Relaxed structures: TaV2W2Si10

The amount of Mo in TaV2W2Si10 was varied, by putting it in place of one W atom in cells of 60 and 30 atoms. In each cell the atoms and the lattice relaxed.

TaV2W2Si10 (I4/mmm), relaxed in r2SCAN+SOC:
{"group": "I4/mmm", "cell": {"a": 3.185, "c": 39.288}, "sites": [["Si", "4e", 0, 0, 0.0694], ["Si", "4e", 0, 0, 0.1327], ["Si", "4e", 0, 0, 0.2669], ["Si", "4e", 0, 0, 0.3339], ["Si", "4e", 0, 0, 0.4634], ["Ta", "2a", 0, 0, 0], ["V", "4e", 0, 0, 0.3986], ["W", "4e", 0, 0, 0.2003]]}

TaV2W2Si10 (I4/mmm), relaxed in HSE06:
{"group": "I4/mmm", "cell": {"a": 3.179, "c": 39.258}, "sites": [["Si", "4e", 0, 0, 0.0697], ["Si", "4e", 0, 0, 0.1326], ["Si", "4e", 0, 0, 0.267], ["Si", "4e", 0, 0, 0.3338], ["Si", "4e", 0, 0, 0.4632], ["Ta", "2a", 0, 0, 0], ["V", "4e", 0, 0, 0.3985], ["W", "4e", 0, 0, 0.2002]]}

TaV2W2Si10 (I4/mmm), relaxed in HISS:
{"group": "I4/mmm", "cell": {"a": 3.163, "c": 39.066}, "sites": [["Si", "4e", 0, 0, 0.0699], ["Si", "4e", 0, 0, 0.1325], ["Si", "4e", 0, 0, 0.267], ["Si", "4e", 0, 0, 0.3339], ["Si", "4e", 0, 0, 0.4629], ["Ta", "2a", 0, 0, 0], ["V", "4e", 0, 0, 0.3985], ["W", "4e", 0, 0, 0.2002]]}

Mo substituting for W in TaV2W2Si10 (I4/mmm), 12.5% Mo, relaxed in r2SCAN:
60
Lattice="-0.0008 -6.3734 0.0001 6.3734 0.0008 -0.0001 -1.5937 -1.5937 19.6373" pbc="T T T"
Ta 0 -3.187 0
Ta 3.186 -3.186 0
Ta 0 0 0
Ta 3.187 0 0
Si 1.593 -4.78 1.431
Si 4.779 -4.779 1.431
Si 1.593 -1.593 1.431
Si 4.78 -1.593 1.431
Si -0.001 -6.373 2.726
Si 3.186 -6.373 2.724
Si 0 -3.187 2.724
Si 3.186 -3.186 2.725
V 1.593 -4.78 3.982
V 4.779 -4.779 3.982
V 1.593 -1.593 3.982
V 4.78 -1.593 3.982
Si -0.001 -6.374 5.214
Si 3.186 -6.373 5.211
Si -0.001 -3.187 5.211
Si 3.186 -3.186 5.209
Si 1.595 -4.778 6.527
Si 4.777 -4.777 6.527
Si 1.595 -1.595 6.527
Si 4.778 -1.595 6.527
W -0.001 -6.374 7.864
W 3.186 -6.373 7.863
W -0.001 -3.187 7.863
Mo 3.186 -3.186 7.865
Si 1.596 -4.777 9.151
Si 4.776 -4.776 9.151
Si 1.596 -1.596 9.151
Si 4.777 -1.596 9.151
Si -0.001 -6.373 10.482
Si 3.186 -6.373 10.484
Si 0 -3.187 10.484
Si 3.186 -3.186 10.484
W 1.593 -4.78 11.775
W 4.779 -4.779 11.775
W 1.593 -1.593 11.775
W 4.78 -1.593 11.774
Si -0.001 -6.374 13.111
Si 3.186 -6.373 13.112
Si -0.001 -3.187 13.112
Si 3.186 -3.186 13.112
Si 1.593 -4.78 14.426
Si 4.779 -4.78 14.426
Si 1.593 -1.593 14.426
Si 4.78 -1.593 14.426
V -0.001 -6.374 15.655
V 3.186 -6.373 15.655
V -0.001 -3.187 15.655
V 3.186 -3.186 15.655
Si 1.593 -4.78 16.913
Si 4.779 -4.78 16.913
Si 1.593 -1.593 16.913
Si 4.78 -1.593 16.913
Si -0.001 -6.373 18.206
Si 3.186 -6.373 18.206
Si 0 -3.187 18.206
Si 3.186 -3.186 18.206

Mo substituting for W in TaV2W2Si10 (I4/mmm), 12.5% Mo, relaxed in PBEsol:
60
Lattice="-0.0008 -6.3549 0 6.3549 0.0008 0 -1.5888 -1.5888 19.6561" pbc="T T T"
Ta 0 -3.177 0
Ta 3.177 -3.177 0
Ta 0 0 0
Ta 3.177 0 0
Si 1.588 -4.766 1.428
Si 4.765 -4.766 1.428
Si 1.589 -1.589 1.428
Si 4.766 -1.588 1.428
Si -0.001 -6.355 2.727
Si 3.177 -6.354 2.725
Si 0 -3.177 2.725
Si 3.177 -3.177 2.726
V 1.588 -4.766 3.984
V 4.765 -4.765 3.984
V 1.589 -1.589 3.984
V 4.766 -1.588 3.984
Si -0.001 -6.355 5.217
Si 3.177 -6.355 5.214
Si 0 -3.177 5.214
Si 3.177 -3.177 5.213
Si 1.591 -4.763 6.529
Si 4.763 -4.763 6.529
Si 1.591 -1.591 6.529
Si 4.763 -1.591 6.53
W -0.001 -6.355 7.87
W 3.177 -6.354 7.87
W 0 -3.177 7.87
Mo 3.177 -3.177 7.871
Si 1.592 -4.762 9.16
Si 4.762 -4.762 9.16
Si 1.592 -1.592 9.16
Si 4.762 -1.592 9.16
Si -0.001 -6.355 10.49
Si 3.177 -6.354 10.493
Si 0 -3.177 10.493
Si 3.177 -3.177 10.492
W 1.588 -4.766 11.787
W 4.765 -4.765 11.787
W 1.589 -1.589 11.787
W 4.766 -1.588 11.787
Si -0.001 -6.355 13.128
Si 3.177 -6.355 13.129
Si 0 -3.177 13.129
Si 3.177 -3.177 13.129
Si 1.588 -4.766 14.443
Si 4.766 -4.766 14.443
Si 1.589 -1.588 14.443
Si 4.766 -1.588 14.443
V -0.001 -6.355 15.672
V 3.177 -6.354 15.671
V 0 -3.177 15.671
V 3.177 -3.177 15.672
Si 1.588 -4.766 16.931
Si 4.766 -4.766 16.931
Si 1.589 -1.588 16.931
Si 4.766 -1.588 16.931
Si -0.001 -6.355 18.228
Si 3.177 -6.354 18.228
Si 0 -3.177 18.228
Si 3.177 -3.177 18.228

Mo substituting for W in TaV2W2Si10 (I4/mmm), 12.5% Mo, relaxed in HSE06:
60
Lattice="-0.0009 -6.3591 0.0002 6.3591 0.0009 -0.0002 -1.5906 -1.5906 19.6154" pbc="T T T"
Ta 0 -3.18 0
Ta 3.179 -3.179 0
Ta 0 0 0
Ta 3.18 0 0
Si 1.589 -4.769 1.437
Si 4.768 -4.769 1.437
Si 1.589 -1.59 1.437
Si 4.769 -1.589 1.437
Si -0.001 -6.359 2.736
Si 3.179 -6.359 2.733
Si 0 -3.18 2.733
Si 3.179 -3.179 2.733
V 1.589 -4.769 3.979
V 4.768 -4.768 3.979
V 1.59 -1.59 3.979
V 4.769 -1.59 3.979
Si -0.001 -6.359 5.205
Si 3.178 -6.359 5.201
Si -0.001 -3.18 5.201
Si 3.179 -3.18 5.199
Si 1.593 -4.766 6.523
Si 4.765 -4.765 6.523
Si 1.593 -1.593 6.523
Si 4.765 -1.593 6.523
W -0.001 -6.359 7.854
W 3.178 -6.359 7.854
W -0.001 -3.18 7.854
Mo 3.179 -3.179 7.855
Si 1.593 -4.765 9.138
Si 4.764 -4.764 9.138
Si 1.594 -1.595 9.138
Si 4.764 -1.594 9.138
Si -0.001 -6.359 10.471
Si 3.178 -6.359 10.474
Si -0.001 -3.18 10.474
Si 3.179 -3.179 10.474
W 1.589 -4.769 11.762
W 4.768 -4.769 11.762
W 1.59 -1.59 11.762
W 4.768 -1.59 11.762
Si -0.001 -6.36 13.094
Si 3.178 -6.359 13.096
Si -0.001 -3.18 13.096
Si 3.179 -3.18 13.095
Si 1.589 -4.77 14.414
Si 4.769 -4.769 14.414
Si 1.589 -1.59 14.414
Si 4.769 -1.589 14.414
V -0.001 -6.36 15.636
V 3.178 -6.359 15.636
V -0.001 -3.18 15.636
V 3.179 -3.18 15.636
Si 1.588 -4.77 16.882
Si 4.768 -4.769 16.882
Si 1.589 -1.59 16.882
Si 4.769 -1.59 16.883
Si -0.001 -6.36 18.179
Si 3.178 -6.359 18.179
Si -0.001 -3.18 18.179
Si 3.179 -3.18 18.179

Mo substituting for W in TaV2W2Si10 (I4/mmm), 12.5% Mo, relaxed in HISS:
60
Lattice="-0.0009 -6.3268 0.0002 6.3268 0.0009 -0.0002 -1.5826 -1.5826 19.5222" pbc="T T T"
Ta 0 -3.163 0
Ta 3.163 -3.163 0
Ta 0 0 0
Ta 3.163 0 0
Si 1.581 -4.745 1.441
Si 4.744 -4.745 1.44
Si 1.581 -1.582 1.44
Si 4.745 -1.581 1.44
Si -0.001 -6.327 2.73
Si 3.163 -6.326 2.727
Si 0 -3.163 2.727
Si 3.163 -3.163 2.726
V 1.581 -4.745 3.962
V 4.744 -4.744 3.962
V 1.582 -1.582 3.962
V 4.744 -1.582 3.961
Si -0.001 -6.327 5.18
Si 3.162 -6.327 5.175
Si -0.001 -3.164 5.175
Si 3.163 -3.163 5.172
Si 1.585 -4.741 6.491
Si 4.74 -4.741 6.49
Si 1.585 -1.586 6.49
Si 4.741 -1.585 6.49
W -0.001 -6.327 7.816
W 3.162 -6.327 7.816
W -0.001 -3.164 7.816
Mo 3.163 -3.163 7.818
Si 1.586 -4.74 9.094
Si 4.739 -4.74 9.094
Si 1.586 -1.587 9.094
Si 4.739 -1.587 9.094
Si -0.001 -6.327 10.421
Si 3.162 -6.327 10.424
Si -0.001 -3.164 10.424
Si 3.163 -3.163 10.425
W 1.581 -4.745 11.706
W 4.744 -4.744 11.706
W 1.582 -1.582 11.706
W 4.744 -1.582 11.706
Si -0.001 -6.327 13.034
Si 3.162 -6.327 13.035
Si -0.001 -3.164 13.035
Si 3.163 -3.163 13.035
Si 1.581 -4.745 14.347
Si 4.744 -4.745 14.347
Si 1.581 -1.582 14.347
Si 4.745 -1.581 14.347
V -0.001 -6.327 15.561
V 3.162 -6.327 15.561
V -0.001 -3.164 15.561
V 3.163 -3.163 15.561
Si 1.58 -4.746 16.795
Si 4.744 -4.745 16.795
Si 1.581 -1.582 16.795
Si 4.744 -1.582 16.795
Si -0.001 -6.327 18.083
Si 3.162 -6.327 18.083
Si -0.001 -3.164 18.083
Si 3.163 -3.163 18.083

Mo substituting for W in TaV2W2Si10 (I4/mmm), 25% Mo, relaxed in r2SCAN:
30
Lattice="3.1851 3.1851 0 3.1851 -3.1851 0 -1.5926 -1.5926 -19.6503" pbc="T T T"
Si 0 0 -18.221
Si 3.185 0 -18.221
Si 1.593 -1.593 -16.922
Si 1.593 1.593 -16.92
V 0 0 -15.666
V 3.185 0 -15.666
Si 1.593 -1.593 -14.435
Si 1.593 1.593 -14.434
Si 0 0 -13.119
Si 3.185 0 -13.119
W 1.593 -1.593 -11.781
Mo 1.593 1.593 -11.779
Si 0 0 -10.493
Si 3.185 0 -10.493
Si 1.593 -1.593 -9.162
Si 1.593 1.593 -9.164
W 0 0 -7.868
W 3.185 0 -7.868
Si 1.593 -1.593 -6.527
Si 1.593 1.593 -6.528
Si 0 0 -5.215
Si 3.185 0 -5.215
V 1.593 -1.593 -3.985
V 1.593 1.593 -3.985
Si 0 0 -2.729
Si 3.185 0 -2.729
Si 1.593 -1.593 -1.429
Si 1.593 1.593 -1.43
Ta 0 0 -0.001
Ta 3.185 0 0

Mo substituting for W in TaV2W2Si10 (I4/mmm), 25% Mo, relaxed in PBEsol:
30
Lattice="3.1754 3.1754 0 3.1754 -3.1754 0 -1.5877 -1.5877 -19.6709" pbc="T T T"
Si 0 0 -18.244
Si 3.175 0 -18.244
Si 1.588 -1.588 -16.942
Si 1.588 1.588 -16.94
V 0 0 -15.684
V 3.175 0 -15.684
Si 1.588 -1.588 -14.453
Si 1.588 1.588 -14.451
Si 0 0 -13.137
Si 3.175 0 -13.137
W 1.588 -1.588 -11.794
Mo 1.588 1.588 -11.793
Si 0 0 -10.504
Si 3.175 0 -10.504
Si 1.588 -1.588 -9.174
Si 1.588 1.588 -9.177
W 0 0 -7.876
W 3.175 0 -7.876
Si 1.588 -1.588 -6.529
Si 1.588 1.588 -6.53
Si 0 0 -5.217
Si 3.175 0 -5.217
V 1.588 -1.588 -3.988
V 1.588 1.588 -3.987
Si 0 0 -2.729
Si 3.175 0 -2.729
Si 1.588 -1.588 -1.427
Si 1.588 1.588 -1.427
Ta 0 0 0
Ta 3.175 0 0

Mo substituting for W in TaV2W2Si10 (I4/mmm), 25% Mo, relaxed in r2SCAN+SOC:
30
Lattice="3.1848 3.1848 0 3.1848 -3.1848 0 -1.5924 -1.5924 -19.6447" pbc="T T T"
Si 0 0 -18.216
Si 3.185 0 -18.216
Si 1.592 -1.592 -16.917
Si 1.592 1.592 -16.916
V 0 0 -15.662
V 3.185 0 -15.662
Si 1.592 -1.592 -14.432
Si 1.592 1.592 -14.431
Si 0 0 -13.116
Si 3.185 0 -13.116
W 1.592 -1.592 -11.777
Mo 1.592 1.592 -11.776
Si 0 0 -10.49
Si 3.185 0 -10.49
Si 1.592 -1.592 -9.16
Si 1.592 1.592 -9.162
W 0 0 -7.866
W 3.185 0 -7.866
Si 1.592 -1.592 -6.524
Si 1.592 1.592 -6.525
Si 0 0 -5.212
Si 3.185 0 -5.212
V 1.592 -1.592 -3.984
V 1.592 1.592 -3.984
Si 0 0 -2.728
Si 3.185 0 -2.728
Si 1.592 -1.592 -1.429
Si 1.592 1.592 -1.429
Ta 0 0 -0.001
Ta 3.185 0 0

Mo substituting for W in TaV2W2Si10 (I4/mmm), 25% Mo, relaxed in HSE06:
30
Lattice="3.1777 3.1777 0 3.1778 -3.1778 0 -1.5889 -1.5889 -19.626" pbc="T T T"
Si 0 0 -18.192
Si 3.178 0 -18.192
Si 1.589 -1.589 -16.887
Si 1.589 1.589 -16.885
V 0 0 -15.645
V 3.178 0 -15.645
Si 1.589 -1.589 -14.422
Si 1.589 1.589 -14.42
Si 0 0 -13.1
Si 3.178 0 -13.1
W 1.589 -1.589 -11.768
Mo 1.589 1.589 -11.766
Si 0 0 -10.484
Si 3.178 0 -10.484
Si 1.589 -1.589 -9.15
Si 1.589 1.589 -9.154
W 0 0 -7.859
W 3.178 0 -7.859
Si 1.589 -1.589 -6.519
Si 1.589 1.589 -6.521
Si 0 0 -5.203
Si 3.178 0 -5.203
V 1.589 -1.589 -3.981
V 1.589 1.589 -3.981
Si 0 0 -2.738
Si 3.178 0 -2.738
Si 1.589 -1.589 -1.433
Si 1.589 1.589 -1.433
Ta 0 0 0
Ta 3.178 0 0

Mo substituting for W in TaV2W2Si10 (I4/mmm), 25% Mo, relaxed in HISS:
30
Lattice="3.1616 3.1616 0 3.1616 -3.1616 0 -1.5808 -1.5808 -19.5328" pbc="T T T"
Si 0 0 -18.096
Si 3.162 0 -18.096
Si 1.581 -1.581 -16.8
Si 1.581 1.581 -16.799
V 0 0 -15.57
V 3.162 0 -15.57
Si 1.581 -1.581 -14.356
Si 1.581 1.581 -14.354
Si 0 0 -13.04
Si 3.162 0 -13.04
W 1.581 -1.581 -11.713
Mo 1.581 1.581 -11.711
Si 0 0 -10.435
Si 3.162 0 -10.435
Si 1.581 -1.581 -9.108
Si 1.581 1.581 -9.11
W 0 0 -7.821
W 3.162 0 -7.821
Si 1.581 -1.581 -6.486
Si 1.581 1.581 -6.488
Si 0 0 -5.176
Si 3.162 0 -5.176
V 1.581 -1.581 -3.963
V 1.581 1.581 -3.963
Si 0 0 -2.732
Si 3.162 0 -2.732
Si 1.581 -1.581 -1.436
Si 1.581 1.581 -1.436
Ta 0 0 0
Ta 3.162 0 0
